Relaxed structures from a DFT study of the etch step (*O)3Si(CF3) + H2O(g) → (*O)2Si(CF3)(OH) + *OH (H2O breaking the Si-O back bond) on α-cristobalite SiO2(101) with 4.9 single silanols per nm²

They can include metastable forms, forms that only their symmetry keeps from distorting, and reference structures, such as a clean host or a free molecule. Many lattices were held, and may come from another functional. Learned potentials proposed many of the starting structures, and made any amorphous part.

A slab (1 C, 3 F, 17 H, 64 O and 32 Si atoms), relaxed in r2SCAN+rVV10 with the first 40 atoms held:
117
Lattice="12.8567 0 0 -2.0524 12.6918 0 0 0 25" pbc="T T F"
H 7.08 2.814 6
H 3.353 5.987 6
H -0.375 9.16 6
H 8.755 12.333 6
H 1.73 0.184 6.474
H 10.859 3.357 6.474
H 7.132 6.53 6.474
H 3.405 9.703 6.474
O 5.86 1.102 7.332
O 2.133 4.275 7.332
O 11.262 7.448 7.332
O 7.535 10.621 7.332
Si 6.589 2.542 7.355
Si 2.862 5.715 7.355
Si -0.866 8.888 7.355
Si 8.264 12.061 7.355
Si 2.254 0.295 7.843
O 9.267 0.518 7.774
Si 11.383 3.467 7.843
O 5.539 3.691 7.774
Si 7.656 6.64 7.843
O 1.812 6.864 7.774
Si 3.929 9.813 7.843
O 10.941 10.037 7.774
O 0 2.816 7.898
O 9.129 5.989 7.898
O 5.402 9.162 7.898
O 1.675 12.335 7.898
Si 5.232 0.017 8.345
O 2.383 1.84 8.29
Si 1.505 3.19 8.345
O 11.512 5.013 8.29
Si 10.634 6.363 8.345
O 7.785 8.186 8.29
Si 6.907 9.536 8.345
O 4.058 11.358 8.29
O 7.806 2.577 8.414
O 4.078 5.75 8.414
O 0.351 8.923 8.414
O 9.481 12.096 8.414
Si 9.105 1.719 8.85
Si 5.381 4.894 8.849
Si 1.648 8.065 8.848
O 10.41 2.673 8.864
O 6.682 5.851 8.866
O 2.953 9.018 8.87
Si 10.777 11.239 8.852
O -0.771 12.188 8.868
O 5.267 0.628 9.831
O 1.56 3.794 9.845
O 10.681 6.993 9.826
O 6.884 10.203 9.826
O 8.895 1.135 10.333
O 5.197 4.326 10.349
O 1.426 7.482 10.34
O 10.557 10.668 10.349
O 0.18 2.046 11.234
O 9.318 5.219 11.205
O 5.493 8.507 11.208
O 1.722 11.642 11.237
Si 4.601 0.352 11.266
Si 0.926 3.483 11.294
Si 10.043 6.665 11.267
Si 6.273 9.942 11.302
O 3.597 1.579 11.588
O 8.983 7.824 11.63
O -0.116 4.666 11.653
O 5.292 11.095 11.83
Si 9.423 1.259 11.858
Si 5.72 4.515 11.87
Si 1.941 7.635 11.864
Si 11.063 10.784 11.881
O 10.918 0.656 11.983
O 3.426 7.026 12.022
O -0.317 10.145 12.031
O 7.192 3.904 12.075
Si 12.434 1.028 12.348
O 9.544 2.817 12.298
O 5.822 6.083 12.273
Si 4.956 7.44 12.298
O 2.066 9.195 12.293
Si 1.208 10.561 12.328
O 5.722 0.326 12.411
O 2.066 3.486 12.45
Si 8.747 4.216 12.357
O 11.214 6.698 12.382
O 7.479 9.855 12.377
O -1.641 12.33 12.353
O 8.446 0.42 12.799
Si 3.439 2.688 12.761
O 4.684 3.716 12.82
Si -0.341 5.821 12.767
O 0.938 6.815 12.829
Si 8.768 8.969 12.756
O 10.052 9.954 12.828
Si 4.991 12.26 13.004
O 12.547 1.755 13.807
O 8.942 4.949 13.802
O 5.054 8.163 13.774
H 4.414 9.823 13.802
O 1.476 11.149 13.838
O 4.221 10.766 14.02
H 1.249 12.068 14.029
O 3.264 1.931 14.196
H 9.821 4.864 14.198
O -0.685 5.136 14.202
H 5.933 8.184 14.18
O 8.415 8.267 14.181
H 3.264 10.877 14.219
H 0.453 1.522 14.346
H -0.348 4.244 14.348
H 8.713 7.358 14.307
H 4.07 1.78 14.706
F 7.005 1.755 14.699
C 6.843 0.408 14.771
F 5.551 0.257 15.283
F 5.61 12.667 15.751

A slab (1 C, 3 F, 17 H, 64 O and 32 Si atoms), relaxed in r2SCAN+rVV10 with the first 40 atoms held:
117
Lattice="12.8567 0 0 -2.0524 12.6918 0 0 0 25" pbc="T T F"
H 7.08 2.814 6
H 3.353 5.987 6
H -0.375 9.16 6
H 8.755 12.333 6
H 1.73 0.184 6.474
H 10.859 3.357 6.474
H 7.132 6.53 6.474
H 3.405 9.703 6.474
O 5.86 1.102 7.332
O 2.133 4.275 7.332
O 11.262 7.448 7.332
O 7.535 10.621 7.332
Si 6.589 2.542 7.355
Si 2.862 5.715 7.355
Si -0.866 8.888 7.355
Si 8.264 12.061 7.355
Si 2.254 0.295 7.843
O 9.267 0.518 7.774
Si 11.383 3.467 7.843
O 5.539 3.691 7.774
Si 7.656 6.64 7.843
O 1.812 6.864 7.774
Si 3.929 9.813 7.843
O 10.941 10.037 7.774
O 0 2.816 7.898
O 9.129 5.989 7.898
O 5.402 9.162 7.898
O 1.675 12.335 7.898
Si 5.232 0.017 8.345
O 2.383 1.84 8.29
Si 1.505 3.19 8.345
O 11.512 5.013 8.29
Si 10.634 6.363 8.345
O 7.785 8.186 8.29
Si 6.907 9.536 8.345
O 4.058 11.358 8.29
O 7.806 2.577 8.414
O 4.078 5.75 8.414
O 0.351 8.923 8.414
O 9.481 12.096 8.414
Si 9.103 1.717 8.856
O 10.408 2.672 8.865
Si 5.379 4.894 8.852
O 6.684 5.843 8.865
Si 1.65 8.067 8.853
O 2.955 9.018 8.866
Si 10.78 11.239 8.852
O -0.771 12.193 8.867
O 5.26 0.654 9.832
O 1.518 3.816 9.831
O 10.667 7.015 9.818
O 6.922 10.176 9.821
O 8.901 1.155 10.361
O 5.181 4.319 10.351
O 1.433 7.511 10.354
O 10.588 10.676 10.355
O 0.011 2.158 11.226
O 9.181 5.376 11.216
O 5.677 8.307 11.211
Si 6.262 9.827 11.249
Si 4.566 0.474 11.267
Si 0.814 3.566 11.255
Si 9.99 6.782 11.258
O 1.843 11.7 11.357
O 3.428 1.611 11.486
O 5.065 10.874 11.532
O -0.189 4.786 11.579
O 8.986 7.994 11.594
Si 9.381 1.394 11.886
Si 5.663 4.463 11.89
Si 1.946 7.68 11.881
Si 11.067 10.881 11.888
O 3.43 7.072 12.03
O 7.152 3.863 12.084
O -0.3 10.295 12.103
O 10.822 0.725 12.157
O 9.56 2.966 12.221
Si 8.682 4.318 12.343
O 2.047 9.235 12.322
O -1.684 12.448 12.287
O 5.653 0.772 12.437
Si 12.368 1.122 12.378
O 1.956 3.56 12.409
O 5.753 5.987 12.389
O 11.155 6.788 12.384
Si 4.976 7.401 12.363
O 7.422 9.966 12.376
Si 1.248 10.626 12.419
H 4.768 10.838 12.46
Si 3.293 2.697 12.688
Si -0.391 5.906 12.736
Si 8.74 9.109 12.749
O 4.603 3.632 12.795
O 0.909 6.867 12.825
O 10.024 10.097 12.841
O 8.307 0.707 12.889
Si 6.839 0.454 13.471
O -0.27 1.83 13.834
O 8.875 5.004 13.809
O 5.051 8.159 13.793
O 1.521 11.215 13.923
O 3.037 1.903 14.096
O -0.749 5.181 14.149
O 4.622 11.638 14.071
H 1.113 12.066 14.131
H 0.612 1.741 14.218
H 9.773 4.967 14.168
H 5.925 8.34 14.163
O 8.412 8.385 14.166
H -0.391 4.298 14.3
H 8.701 7.473 14.286
H 3.727 11.382 14.349
H 3.746 1.935 14.75
F 6.75 2.915 14.797
C 6.643 1.593 15.006
F 5.394 1.402 15.587
F 7.536 1.271 15.961

A slab (1 C, 3 F, 17 H, 64 O and 32 Si atoms), relaxed in r2SCAN+rVV10 with the first 40 atoms held:
117
Lattice="12.8567 0 0 -2.0524 12.6918 0 0 0 25" pbc="T T F"
H 7.08 2.814 6
H 3.353 5.987 6
H -0.375 9.16 6
H 8.755 12.333 6
H 1.73 0.184 6.474
H 10.859 3.357 6.474
H 7.132 6.53 6.474
H 3.405 9.703 6.474
O 5.86 1.102 7.332
O 2.133 4.275 7.332
O 11.262 7.448 7.332
O 7.535 10.621 7.332
Si 6.589 2.542 7.355
Si 2.862 5.715 7.355
Si -0.866 8.888 7.355
Si 8.264 12.061 7.355
Si 2.254 0.295 7.843
O 9.267 0.518 7.774
Si 11.383 3.467 7.843
O 5.539 3.691 7.774
Si 7.656 6.64 7.843
O 1.812 6.864 7.774
Si 3.929 9.813 7.843
O 10.941 10.037 7.774
O 0 2.816 7.898
O 9.129 5.989 7.898
O 5.402 9.162 7.898
O 1.675 12.335 7.898
Si 5.232 0.017 8.345
O 2.383 1.84 8.29
Si 1.505 3.19 8.345
O 11.512 5.013 8.29
Si 10.634 6.363 8.345
O 7.785 8.186 8.29
Si 6.907 9.536 8.345
O 4.058 11.358 8.29
O 7.806 2.577 8.414
O 4.078 5.75 8.414
O 0.351 8.923 8.414
O 9.481 12.096 8.414
Si 9.107 1.722 8.844
Si 5.371 4.89 8.847
O 10.41 2.676 8.867
O 6.681 5.839 8.869
Si 1.653 8.066 8.855
O 2.956 9.023 8.865
Si 10.777 11.237 8.853
O -0.772 12.188 8.867
O 5.3 0.641 9.833
O 1.531 3.826 9.829
O 10.689 6.986 9.831
O 6.912 10.175 9.831
O 8.919 1.14 10.338
O 5.113 4.292 10.326
O 10.544 10.664 10.344
O 1.481 7.51 10.362
O 1.804 11.623 11.198
Si 4.632 0.346 11.265
O 0.203 2.125 11.305
Si 0.941 3.566 11.307
O 9.29 5.312 11.285
Si 10.077 6.724 11.298
O 5.621 8.418 11.282
Si 6.342 9.862 11.305
O 3.608 1.538 11.615
O 9.052 7.922 11.64
O -0.087 4.747 11.691
O 5.279 11.016 11.735
Si 9.475 1.348 11.843
Si 5.712 4.437 11.819
O 7.187 3.789 11.872
Si 2.011 7.687 11.886
Si 11.101 10.825 11.857
O 10.935 0.7 12.022
O -0.281 10.175 11.952
O 3.486 7.062 12.058
O 9.579 2.897 12.27
Si 8.677 4.242 12.328
O 5.838 5.979 12.264
O 2.116 9.248 12.313
Si 1.228 10.594 12.317
O -1.602 12.379 12.272
O 5.79 0.338 12.411
Si 12.466 1.064 12.383
O 2.159 3.594 12.378
O 11.243 6.731 12.413
Si 5.031 7.377 12.389
O 7.537 9.937 12.384
Si 5.116 12.26 12.742
O 8.426 0.563 12.804
Si 3.425 2.671 12.759
O 4.755 3.607 12.846
Si -0.277 5.904 12.821
O 0.987 6.905 12.849
Si 8.829 9.049 12.782
O 10.11 10.034 12.859
O 8.706 4.915 13.803
O 1.299 11.365 13.756
O 12.528 1.692 13.876
O 5.177 8.004 13.871
H 3.258 0.993 14.217
O 3.137 1.952 14.188
H 6.065 8.14 14.226
O 8.461 8.35 14.201
H 0.537 1.869 14.262
O -0.402 5.286 14.307
H 8.145 4.416 14.435
H 8.831 7.477 14.378
H 1.94 11.025 14.39
H 6.065 3.213 14.52
H 11.761 4.64 14.469
C 4.963 11.657 14.554
F 3.924 10.801 14.768
O 6.893 3.238 15.019
F 6.066 11.035 15.001
H 7.082 2.32 15.245
F 6.796 0.028 15.389

A slab (1 C, 3 F, 17 H, 64 O and 32 Si atoms), relaxed in r2SCAN+rVV10 with the first 40 atoms held:
117
Lattice="12.8567 0 0 -2.0524 12.6918 0 0 0 25" pbc="T T F"
H 7.08 2.814 6
H 3.353 5.987 6
H -0.375 9.16 6
H 8.755 12.333 6
H 1.73 0.184 6.474
H 10.859 3.357 6.474
H 7.132 6.53 6.474
H 3.405 9.703 6.474
O 5.86 1.102 7.332
O 2.133 4.275 7.332
O 11.262 7.448 7.332
O 7.535 10.621 7.332
Si 6.589 2.542 7.355
Si 2.862 5.715 7.355
Si -0.866 8.888 7.355
Si 8.264 12.061 7.355
Si 2.254 0.295 7.843
O 9.267 0.518 7.774
Si 11.383 3.467 7.843
O 5.539 3.691 7.774
Si 7.656 6.64 7.843
O 1.812 6.864 7.774
Si 3.929 9.813 7.843
O 10.941 10.037 7.774
O 0 2.816 7.898
O 9.129 5.989 7.898
O 5.402 9.162 7.898
O 1.675 12.335 7.898
Si 5.232 0.017 8.345
O 2.383 1.84 8.29
Si 1.505 3.19 8.345
O 11.512 5.013 8.29
Si 10.634 6.363 8.345
O 7.785 8.186 8.29
Si 6.907 9.536 8.345
O 4.058 11.358 8.29
O 7.806 2.577 8.414
O 4.078 5.75 8.414
O 0.351 8.923 8.414
O 9.481 12.096 8.414
Si 9.111 1.722 8.845
O 10.409 2.68 8.865
Si 5.379 4.892 8.851
O 6.68 5.85 8.865
Si 1.65 8.064 8.855
O 2.954 9.021 8.866
Si 10.775 11.236 8.85
O -0.772 12.186 8.868
O 1.54 3.847 9.813
O 10.678 7.017 9.816
O 6.903 10.182 9.827
O 5.241 0.616 9.853
O 8.953 1.144 10.347
O 5.211 4.294 10.344
O 1.454 7.48 10.348
O 10.515 10.66 10.334
O 0.17 2.122 11.228
O 9.21 5.356 11.205
Si 4.598 0.397 11.321
Si 0.899 3.568 11.261
Si 10.014 6.763 11.256
O 5.501 8.518 11.291
Si 6.297 9.921 11.296
O 1.785 11.666 11.354
O -0.158 4.739 11.607
O 8.998 7.963 11.603
O 3.607 1.62 11.669
O 5.286 11.127 11.699
Si 11.078 10.822 11.844
Si 9.494 1.394 11.853
Si 5.715 4.522 11.866
Si 1.954 7.658 11.881
O -0.318 10.152 11.923
O 10.945 0.755 12.11
O 7.185 3.897 12.124
O 3.431 7.035 12.071
O 9.605 2.96 12.213
O 5.836 6.087 12.222
O -1.607 12.379 12.242
Si 8.729 4.31 12.348
O 2.068 9.217 12.286
O 5.793 0.423 12.436
Si 12.506 1.083 12.367
O 2.073 3.625 12.367
O 11.173 6.752 12.383
Si 4.96 7.438 12.385
O 7.487 9.961 12.382
Si 1.173 10.561 12.382
Si -0.372 5.876 12.745
Si 5.119 12.342 12.74
O 8.425 0.651 12.822
Si 3.381 2.776 12.795
O 4.687 3.746 12.849
O 0.915 6.852 12.827
Si 8.784 9.076 12.764
O 10.066 10.057 12.848
O -0.119 1.758 13.829
O 8.944 4.98 13.818
O 5.08 8.042 13.879
O 1.105 11.148 13.885
H 0.766 1.665 14.213
O 3.057 2.16 14.247
H 9.852 4.952 14.157
O -0.746 5.17 14.164
H 5.959 8.229 14.231
O 8.428 8.358 14.176
H 8.749 7.461 14.319
H -0.322 4.329 14.37
H 1.896 11.117 14.429
C 4.995 11.645 14.526
F 3.865 10.913 14.741
H 3.829 2.101 14.857
H 5.783 3.006 14.884
F 6.029 10.856 14.86
O 5.398 2.401 15.529
F 4.967 12.648 15.46
H 6.023 1.669 15.599

A slab (1 C, 3 F, 17 H, 64 O and 32 Si atoms), relaxed in r2SCAN+rVV10 with the first 40 atoms held:
117
Lattice="12.8567 0 0 -2.0524 12.6918 0 0 0 25" pbc="T T F"
H 7.08 2.814 6
H 3.353 5.987 6
H -0.375 9.16 6
H 8.755 12.333 6
H 1.73 0.184 6.474
H 10.859 3.357 6.474
H 7.132 6.53 6.474
H 3.405 9.703 6.474
O 5.86 1.102 7.332
O 2.133 4.275 7.332
O 11.262 7.448 7.332
O 7.535 10.621 7.332
Si 6.589 2.542 7.355
Si 2.862 5.715 7.355
Si -0.866 8.888 7.355
Si 8.264 12.061 7.355
Si 2.254 0.295 7.843
O 9.267 0.518 7.774
Si 11.383 3.467 7.843
O 5.539 3.691 7.774
Si 7.656 6.64 7.843
O 1.812 6.864 7.774
Si 3.929 9.813 7.843
O 10.941 10.037 7.774
O 0 2.816 7.898
O 9.129 5.989 7.898
O 5.402 9.162 7.898
O 1.675 12.335 7.898
Si 5.232 0.017 8.345
O 2.383 1.84 8.29
Si 1.505 3.19 8.345
O 11.512 5.013 8.29
Si 10.634 6.363 8.345
O 7.785 8.186 8.29
Si 6.907 9.536 8.345
O 4.058 11.358 8.29
O 7.806 2.577 8.414
O 4.078 5.75 8.414
O 0.351 8.923 8.414
O 9.481 12.096 8.414
Si 9.112 1.723 8.847
Si 10.773 11.239 8.844
O 10.41 2.681 8.865
Si 5.378 4.89 8.858
O 6.68 5.848 8.865
Si 1.65 8.064 8.858
O 2.953 9.022 8.866
O -0.77 12.182 8.87
O 1.533 3.852 9.809
O 10.684 7.017 9.815
O 6.911 10.169 9.831
O 5.244 0.613 9.853
O 8.974 1.142 10.35
O 10.48 10.676 10.327
O 5.202 4.292 10.35
O 1.456 7.505 10.362
O 0.253 2.067 11.231
O 9.246 5.308 11.18
Si 4.635 0.361 11.329
Si 0.927 3.543 11.265
Si 10.026 6.725 11.252
O 5.548 8.469 11.302
Si 6.321 9.886 11.304
O 1.844 11.613 11.346
O -0.164 4.674 11.639
O 8.996 7.909 11.612
O 3.608 1.541 11.716
O 5.301 11.081 11.711
O -0.315 10.122 11.829
Si 11.073 10.786 11.821
Si 9.526 1.371 11.857
Si 5.716 4.477 11.88
Si 1.957 7.642 11.9
O 10.991 0.746 12.099
O 7.202 3.87 12.078
O 3.44 7.04 12.067
O 9.62 2.931 12.242
O 2.121 3.633 12.34
Si 8.738 4.283 12.334
O 5.822 6.038 12.265
Si 1.158 10.536 12.346
O -1.582 12.325 12.3
O 5.838 0.395 12.428
Si 12.55 1.059 12.379
O 11.191 6.722 12.372
Si 4.975 7.408 12.4
O 2.038 9.191 12.372
O 7.522 9.935 12.38
Si 5.156 12.303 12.749
O 8.478 0.592 12.817
Si 3.385 2.733 12.807
Si -0.367 5.836 12.754
O 0.929 6.799 12.824
Si 8.8 9.028 12.768
O 10.1 9.995 12.84
O 4.708 3.665 12.851
O -0.068 1.74 13.835
O 8.94 4.994 13.788
O 5.08 8.026 13.888
O 1.061 11.172 13.852
H 0.248 11.664 14.015
H 0.857 1.82 14.13
O 2.916 2.145 14.232
H 9.836 4.94 14.154
O -0.754 5.166 14.186
O 8.458 8.319 14.186
H 8.718 7.396 14.297
H 5.952 8.221 14.254
H -0.319 4.341 14.43
C 5.023 11.601 14.525
F 3.898 10.866 14.709
H 3.466 1.517 14.779
F 6.065 10.813 14.86
H 2.051 12.213 15.153
F 4.983 12.597 15.464
O 4.133 0.347 15.666
H 5.048 0.439 15.95

A slab (1 C, 3 F, 17 H, 64 O and 32 Si atoms), relaxed in r2SCAN+rVV10 with the first 40 atoms held:
117
Lattice="12.8567 0 0 -2.0524 12.6918 0 0 0 25" pbc="T T F"
H 7.08 2.814 6
H 3.353 5.987 6
H -0.375 9.16 6
H 8.755 12.333 6
H 1.73 0.184 6.474
H 10.859 3.357 6.474
H 7.132 6.53 6.474
H 3.405 9.703 6.474
O 5.86 1.102 7.332
O 2.133 4.275 7.332
O 11.262 7.448 7.332
O 7.535 10.621 7.332
Si 6.589 2.542 7.355
Si 2.862 5.715 7.355
Si -0.866 8.888 7.355
Si 8.264 12.061 7.355
Si 2.254 0.295 7.843
O 9.267 0.518 7.774
Si 11.383 3.467 7.843
O 5.539 3.691 7.774
Si 7.656 6.64 7.843
O 1.812 6.864 7.774
Si 3.929 9.813 7.843
O 10.941 10.037 7.774
O 0 2.816 7.898
O 9.129 5.989 7.898
O 5.402 9.162 7.898
O 1.675 12.335 7.898
Si 5.232 0.017 8.345
O 2.383 1.84 8.29
Si 1.505 3.19 8.345
O 11.512 5.013 8.29
Si 10.634 6.363 8.345
O 7.785 8.186 8.29
Si 6.907 9.536 8.345
O 4.058 11.358 8.29
O 7.806 2.577 8.414
O 4.078 5.75 8.414
O 0.351 8.923 8.414
O 9.481 12.096 8.414
Si 9.105 1.717 8.859
O 10.407 2.673 8.864
Si 5.378 4.893 8.853
O 6.681 5.846 8.864
Si 1.648 8.063 8.853
O 2.954 9.028 8.878
Si 10.781 11.238 8.853
O -0.769 12.191 8.866
O 5.243 0.633 9.843
O 1.519 3.843 9.815
O 10.658 7.018 9.818
O 6.924 10.167 9.825
O 5.174 4.319 10.348
O 1.445 7.478 10.342
O 8.912 1.148 10.361
O 10.595 10.664 10.35
O 0.038 2.178 11.214
Si 0.822 3.595 11.243
O 9.163 5.391 11.221
O 5.606 8.316 11.173
Si 6.246 9.807 11.24
H 4.18 10.642 11.22
Si 4.587 0.468 11.309
Si 9.976 6.793 11.259
O 1.916 11.663 11.392
O 3.454 1.593 11.568
O -0.197 4.805 11.561
O 8.974 8.017 11.586
O 5.046 10.86 11.59
Si 9.398 1.393 11.887
Si 5.664 4.458 11.887
Si 1.938 7.661 11.875
Si 11.074 10.892 11.883
O 10.853 0.751 12.148
O 7.152 3.862 12.068
O 3.419 7.05 12.062
O -0.297 10.296 12.104
O 9.56 2.97 12.213
O -1.669 12.46 12.247
Si 8.677 4.317 12.342
O 2.068 9.227 12.255
O 5.722 0.712 12.433
Si 12.402 1.141 12.369
O 1.981 3.623 12.369
O 5.768 5.994 12.367
O 11.137 6.795 12.389
Si 4.968 7.39 12.357
O 7.382 9.976 12.374
Si 1.247 10.609 12.448
Si 3.28 2.73 12.727
Si -0.409 5.908 12.732
Si 8.725 9.134 12.739
O 4.612 3.64 12.8
O 0.885 6.881 12.823
O 10.003 10.126 12.827
O 8.346 0.668 12.879
Si 6.891 0.345 13.482
H 4.845 10.809 13.691
O -0.209 1.841 13.819
O 8.866 5 13.809
O 5.107 8.184 13.767
O 1.383 11.18 13.955
O -0.758 5.168 14.138
H 0.687 1.756 14.18
O 2.898 2.076 14.161
H 9.752 4.925 14.192
H 5.987 8.228 14.166
O 8.374 8.412 14.153
O 4.622 11.6 14.198
H -0.388 4.289 14.286
H 8.749 7.54 14.322
H 2.269 11.208 14.34
H 3.59 1.662 14.689
F 6.76 2.801 14.766
C 6.628 1.481 15.004
F 5.351 1.312 15.509
F 7.465 1.18 16.014

A slab (1 C, 3 F, 17 H, 64 O and 32 Si atoms), relaxed in r2SCAN+rVV10 with the first 40 atoms held:
117
Lattice="12.8567 0 0 -2.0524 12.6918 0 0 0 25" pbc="T T F"
H 7.08 2.814 6
H 3.353 5.987 6
H -0.375 9.16 6
H 8.755 12.333 6
H 1.73 0.184 6.474
H 10.859 3.357 6.474
H 7.132 6.53 6.474
H 3.405 9.703 6.474
O 5.86 1.102 7.332
O 2.133 4.275 7.332
O 11.262 7.448 7.332
O 7.535 10.621 7.332
Si 6.589 2.542 7.355
Si 2.862 5.715 7.355
Si -0.866 8.888 7.355
Si 8.264 12.061 7.355
Si 2.254 0.295 7.843
O 9.267 0.518 7.774
Si 11.383 3.467 7.843
O 5.539 3.691 7.774
Si 7.656 6.64 7.843
O 1.812 6.864 7.774
Si 3.929 9.813 7.843
O 10.941 10.037 7.774
O 0 2.816 7.898
O 9.129 5.989 7.898
O 5.402 9.162 7.898
O 1.675 12.335 7.898
Si 5.232 0.017 8.345
O 2.383 1.84 8.29
Si 1.505 3.19 8.345
O 11.512 5.013 8.29
Si 10.634 6.363 8.345
O 7.785 8.186 8.29
Si 6.907 9.536 8.345
O 4.058 11.358 8.29
O 7.806 2.577 8.414
O 4.078 5.75 8.414
O 0.351 8.923 8.414
O 9.481 12.096 8.414
Si 9.105 1.718 8.854
O 10.408 2.672 8.868
Si 5.379 4.895 8.853
O 6.682 5.847 8.863
Si 1.648 8.066 8.858
O 2.953 9.023 8.864
Si 10.775 11.237 8.851
O -0.771 12.186 8.865
O 1.523 3.82 9.829
O 10.656 7.029 9.812
O 6.966 10.181 9.814
O 5.307 0.569 9.871
O 8.887 1.129 10.348
O 10.525 10.679 10.342
O 5.181 4.334 10.353
O 1.442 7.515 10.361
H 5.095 11.717 10.704
O 0.046 2.145 11.221
O 9.17 5.387 11.2
O 5.505 8.472 11.209
Si 6.247 9.911 11.23
Si 4.587 0.426 11.317
Si 0.834 3.562 11.262
Si 9.971 6.794 11.25
O 5.146 11.096 11.442
O 1.743 11.711 11.36
O 3.555 1.659 11.514
O -0.18 4.773 11.591
O 8.957 8.004 11.586
Si 9.38 1.391 11.876
Si 5.664 4.54 11.888
Si 1.909 7.705 11.905
Si 11.025 10.862 11.87
O -0.363 10.219 12.015
O 10.835 0.739 12.114
O 7.141 3.931 12.098
O 3.392 7.104 12.101
O 9.542 2.97 12.18
Si 8.685 4.331 12.338
O 5.762 6.095 12.304
O 1.996 9.259 12.337
O -1.686 12.425 12.277
Si 12.381 1.111 12.365
O 1.981 3.551 12.407
O 11.136 6.786 12.374
Si 4.935 7.48 12.369
O 7.368 9.972 12.388
Si 1.149 10.629 12.423
O 5.689 0.552 12.493
Si 3.345 2.738 12.712
Si -0.415 5.901 12.735
Si 8.695 9.111 12.746
O 4.606 3.741 12.818
O 0.872 6.876 12.832
O 9.969 10.106 12.836
O 8.324 0.691 12.864
Si 6.916 0.223 13.498
O -0.272 1.814 13.823
O 8.914 5.008 13.8
O 5.089 8.231 13.801
H 4.678 10.649 13.838
O 1.271 11.207 13.929
O 3.091 1.952 14.117
O -0.791 5.177 14.145
H 1.042 12.128 14.095
H 0.596 1.708 14.232
H 9.816 4.956 14.152
H 5.977 8.289 14.182
O 8.342 8.378 14.152
H -0.418 4.303 14.311
H 8.703 7.497 14.31
O 4.843 11.501 14.253
H 3.84 1.866 14.723
F 6.789 2.707 14.699
C 6.67 1.394 15
F 5.405 1.257 15.552
F 7.531 1.144 16

A slab (1 C, 3 F, 17 H, 64 O and 32 Si atoms), relaxed in r2SCAN+rVV10 with the first 40 atoms held:
117
Lattice="12.8567 0 0 -2.0524 12.6918 0 0 0 25" pbc="T T F"
H 7.08 2.814 6
H 3.353 5.987 6
H -0.375 9.16 6
H 8.755 12.333 6
H 1.73 0.184 6.474
H 10.859 3.357 6.474
H 7.132 6.53 6.474
H 3.405 9.703 6.474
O 5.86 1.102 7.332
O 2.133 4.275 7.332
O 11.262 7.448 7.332
O 7.535 10.621 7.332
Si 6.589 2.542 7.355
Si 2.862 5.715 7.355
Si -0.866 8.888 7.355
Si 8.264 12.061 7.355
Si 2.254 0.295 7.843
O 9.267 0.518 7.774
Si 11.383 3.467 7.843
O 5.539 3.691 7.774
Si 7.656 6.64 7.843
O 1.812 6.864 7.774
Si 3.929 9.813 7.843
O 10.941 10.037 7.774
O 0 2.816 7.898
O 9.129 5.989 7.898
O 5.402 9.162 7.898
O 1.675 12.335 7.898
Si 5.232 0.017 8.345
O 2.383 1.84 8.29
Si 1.505 3.19 8.345
O 11.512 5.013 8.29
Si 10.634 6.363 8.345
O 7.785 8.186 8.29
Si 6.907 9.536 8.345
O 4.058 11.358 8.29
O 7.806 2.577 8.414
O 4.078 5.75 8.414
O 0.351 8.923 8.414
O 9.481 12.096 8.414
Si 10.776 11.239 8.849
Si 9.105 1.718 8.855
O 10.408 2.674 8.864
Si 5.378 4.893 8.853
O 6.682 5.844 8.864
Si 1.648 8.065 8.86
O 2.956 9.026 8.877
O -0.769 12.185 8.868
O 1.534 3.818 9.829
O 10.668 7.021 9.816
O 6.919 10.161 9.827
O 5.282 0.607 9.853
O 5.168 4.318 10.348
O 10.525 10.678 10.339
O 8.912 1.146 10.351
O 1.446 7.513 10.364
O 0.084 2.105 11.208
O 9.202 5.348 11.189
O 5.631 8.287 11.177
Si 6.254 9.788 11.247
H 4.181 10.603 11.244
Si 4.63 0.395 11.313
Si 0.857 3.528 11.26
Si 9.996 6.759 11.255
O 1.921 11.603 11.356
O 3.493 1.524 11.555
O -0.169 4.724 11.604
O 8.977 7.962 11.601
O 5.047 10.826 11.61
Si 9.411 1.371 11.875
Si 5.679 4.44 11.881
Si 1.933 7.66 11.907
O -0.314 10.222 11.946
Si 11.056 10.844 11.857
O 7.174 3.856 12.028
O 10.866 0.711 12.106
O 3.424 7.068 12.064
O 9.582 2.944 12.221
Si 8.7 4.294 12.321
O -1.656 12.398 12.293
Si 12.41 1.085 12.361
O 2.013 3.515 12.397
O 5.753 5.967 12.386
O 11.164 6.749 12.375
Si 4.978 7.378 12.366
O 2.02 9.208 12.374
O 7.402 9.947 12.369
Si 1.19 10.592 12.414
O 5.734 0.589 12.474
Si 3.339 2.649 12.72
Si -0.393 5.856 12.745
Si 8.728 9.088 12.745
O 4.65 3.586 12.795
O 0.904 6.821 12.83
O 10.019 10.066 12.827
O 8.364 0.648 12.858
Si 6.94 0.273 13.508
O -0.244 1.805 13.812
O 8.874 5.001 13.778
O 5.123 8.171 13.774
H 4.808 10.733 13.814
O 1.253 11.207 13.906
O 3.059 1.903 14.143
H 0.991 12.123 14.053
H 0.625 1.704 14.222
H 9.749 4.914 14.182
O -0.76 5.139 14.159
H 6.004 8.223 14.17
O 8.372 8.372 14.16
H -0.427 4.244 14.298
H 8.718 7.485 14.312
O 4.81 11.568 14.293
F 6.906 2.783 14.676
H 3.8 1.85 14.763
C 6.722 1.48 14.987
F 5.454 1.406 15.539
F 7.569 1.201 15.993
